Relaxed crystal structures

Ta3TeI4Br3 (P3m1), relaxed in r2SCAN+rVV10:
{"group": "P3m1", "cell": {"a": 7.483, "c": 6.822}, "sites": [["Ta", "3d", 0.1301, 0.8699, 0], ["Te", "1a", 0, 0, 0.3099], ["I", "1b", "1/3", "2/3", 0.7748], ["I", "3d", 0.502, 0.498, 0.2242], ["Br", "3d", 0.8356, 0.1644, 0.755]]}

MgIn2Te2I2 (P3m1), relaxed in r2SCAN+rVV10:
{"group": "P3m1", "cell": {"a": 4.25, "c": 15.87}, "sites": [["Mg", "1a", 0, 0, 0], ["I", "1b", "1/3", "2/3", 0.103], ["I", "1c", "2/3", "1/3", 0.8969], ["Te", "1a", 0, 0, 0.3238], ["Te", "1a", 0, 0, 0.6767], ["In", "1b", "1/3", "2/3", 0.4129], ["In", "1b", "1/3", "2/3", 0.5877]]}

CaAlTeI2 (P3m1), no spin, relaxed in r2SCAN+rVV10:
{"group": "P3m1", "cell": {"a": 4.26, "c": 22.938}, "sites": [["Ca", "1a", 0, 0, 0], ["Ca", "1a", 0, 0, 0.3142], ["I", "1b", "1/3", "2/3", 0.0814], ["I", "1c", "2/3", "1/3", 0.2327], ["I", "1b", "1/3", "2/3", 0.3955], ["I", "1c", "2/3", "1/3", 0.9186], ["Te", "1a", 0, 0, 0.5506], ["Te", "1a", 0, 0, 0.765], ["Al", "1b", "1/3", "2/3", 0.6021], ["Al", "1b", "1/3", "2/3", 0.7136]]}

SrIn2Te2Br2 (P3m1), relaxed in r2SCAN+rVV10:
{"group": "P3m1", "cell": {"a": 4.385, "c": 15.186}, "sites": [["Sr", "1a", 0, 0, 0], ["Br", "1b", "1/3", "2/3", 0.1083], ["Br", "1c", "2/3", "1/3", 0.8916], ["Te", "1a", 0, 0, 0.3218], ["Te", "1a", 0, 0, 0.6809], ["In", "1b", "1/3", "2/3", 0.4098], ["In", "1b", "1/3", "2/3", 0.593]]}

SrIn2Te2Cl2 (P3m1), relaxed in r2SCAN+rVV10:
{"group": "P3m1", "cell": {"a": 4.364, "c": 14.319}, "sites": [["Sr", "1a", 0, 0, 0], ["Cl", "1b", "1/3", "2/3", 0.0979], ["Cl", "1c", "2/3", "1/3", 0.9021], ["Te", "1a", 0, 0, 0.311], ["Te", "1a", 0, 0, 0.6927], ["In", "1b", "1/3", "2/3", 0.4048], ["In", "1b", "1/3", "2/3", 0.599]]}

CaGa2Te2Br2 (P3m1), no spin, relaxed in r2SCAN+rVV10:
{"group": "P3m1", "cell": {"a": 4.113, "c": 14.894}, "sites": [["Ca", "1a", 0, 0, 0], ["Br", "1b", "1/3", "2/3", 0.1082], ["Br", "1c", "2/3", "1/3", 0.8917], ["Te", "1a", 0, 0, 0.336], ["Te", "1a", 0, 0, 0.6651], ["Ga", "1b", "1/3", "2/3", 0.4191], ["Ga", "1b", "1/3", "2/3", 0.5821]]}

CaIn2Te2I2 (P3m1), no spin, relaxed in r2SCAN+rVV10:
{"group": "P3m1", "cell": {"a": 4.358, "c": 16.05}, "sites": [["Ca", "1a", 0, 0, 0], ["I", "1b", "1/3", "2/3", 0.1135], ["I", "1c", "2/3", "1/3", 0.8864], ["Te", "1a", 0, 0, 0.3299], ["Te", "1a", 0, 0, 0.6718], ["In", "1b", "1/3", "2/3", 0.4143], ["In", "1b", "1/3", "2/3", 0.5875]]}

CaIn2Te2I2 (P3m1), relaxed in r2SCAN+rVV10:
{"group": "P3m1", "cell": {"a": 4.358, "c": 16.05}, "sites": [["Ca", "1a", 0, 0, 0], ["I", "1b", "1/3", "2/3", 0.1135], ["I", "1c", "2/3", "1/3", 0.8864], ["Te", "1a", 0, 0, 0.3299], ["Te", "1a", 0, 0, 0.6718], ["In", "1b", "1/3", "2/3", 0.4143], ["In", "1b", "1/3", "2/3", 0.5875]]}
